Relaxed surfaces of BiIn2Te3 (P-3m1)

Miller indices refer to the conventional cell with roughly a = 4.5 Å, c = 10.9 Å. A slab's termination, or an adsorbate's site, needn't be the most stable one. Unless it was free, the lattice is the bulk crystal's, which may come from another functional.

A (01-12) slab (5 Bi, 10 In and 15 Te atoms), relaxed in r2SCAN+rVV10:
30
Lattice="4.4319 0 0 0 13.4861 0 0 0 27.1811" pbc="T T F"
Te 2.216 6.749 7.147
Te 2.216 2.23 7.238
In 0 4.548 7.337
Te 2.216 11.168 7.31
Bi 0 13.372 7.444
In 0 8.845 7.477
Bi 2.216 2.243 10.345
In 2.216 6.753 10.263
Te 0 4.476 10.433
In 2.216 11.078 10.418
Te 0 13.395 10.424
Te 0 8.967 10.508
Te 2.216 2.105 13.512
Bi 0 4.369 13.591
In 0 8.933 13.564
Te 2.216 11.112 13.591
In 0 13.292 13.617
Te 2.216 6.634 13.67
Te 0 4.262 16.748
Te 0 13.258 16.673
Bi 2.216 6.496 16.836
Te 0 8.83 16.757
In 2.216 11.147 16.763
In 2.216 1.986 16.918
Bi 0 8.852 19.737
In 0 13.38 19.705
In 0 4.191 19.844
Te 2.216 6.509 19.943
Te 2.216 11.056 19.871
Te 2.216 1.989 20.034

A (01-13) slab (5 Bi, 10 In and 15 Te atoms), relaxed in r2SCAN+rVV10 with the first 12 atoms held:
30
Lattice="4.4319 0 0 -2.2159 15.9853 0 0 0 27.2836" pbc="T T F"
In 0 14.283 11.304
Te 2.216 12.14 11.685
In 0 9.996 12.067
Te 2.216 7.75 12.555
Bi 0 5.529 13.016
Te 2.216 3.309 13.478
In 0 1.062 13.966
Te 0 14.904 14.347
In 2.216 12.761 14.729
Te 0 10.515 15.217
Bi 2.216 8.294 15.679
Te 0 6.073 16.14
Te 2.215 2.059 7.356
Bi 0.001 0.035 7.869
Te -0.002 13.639 8.251
In 2.215 11.586 8.812
Te 0 9.484 8.948
In 2.216 7.346 9.48
Te 0.002 5.023 9.874
Bi 2.215 2.869 10.323
Te 0.001 0.541 10.834
In 2.218 3.847 16.779
Te 0.001 1.761 16.932
In 0 15.512 17.375
Te 2.216 13.318 17.77
Bi 0 11.095 18.143
Te 2.216 8.927 18.693
In 0 6.526 19.25
Te 2.217 4.323 19.735
In 0.001 2.169 20.065

A (01-11) slab (4 Bi, 8 In and 12 Te atoms), relaxed in r2SCAN+rVV10 with the first 10 atoms held:
24
Lattice="4.4319 0 0 -2.2159 11.7337 0 0 0 28.3835" pbc="T T F"
Bi 2.216 1.255 11.453
Te 0 3.444 12.05
In 2.216 5.667 12.634
Te 0 7.75 13.267
In 2.216 9.833 13.9
Te 2.216 0.323 14.484
Bi 0 2.511 15.08
Te 2.216 4.699 15.677
In 0 6.922 16.261
Te 2.216 9.006 16.894
Te 0 9.314 7.553
Bi 2.216 11.336 7.981
Te 2.216 1.96 8.476
In 0 4.146 8.925
Te 2.216 6.456 9.79
In 0 8.329 10.28
Te 2.216 10.727 10.94
In 0 11.142 17.62
Te 0 1.594 18.025
Bi 2.216 3.969 18.638
Te 0 5.974 19.223
In 2.216 8.336 19.918
Te 0 10.46 20.567
In 0 0.829 21.085

A (0001) slab (2 Bi, 4 In and 6 Te atoms), relaxed in r2SCAN+rVV10 with the first 6 atoms held:
12
Lattice="4.4319 0 0 0 7.6762 0 0 0 25.5483" pbc="T T F"
In 0 2.559 10.753
In 2.216 6.397 10.753
Te 2.216 1.279 12.663
Te 0 5.117 12.663
Bi 0 0 14.536
Bi 2.216 3.838 14.536
In 2.216 1.322 7.292
Te 0 0.061 9.125
Te 2.216 3.786 9.222
Te 0 2.562 16.351
Te 2.216 6.405 16.428
In 0 5.049 18.182
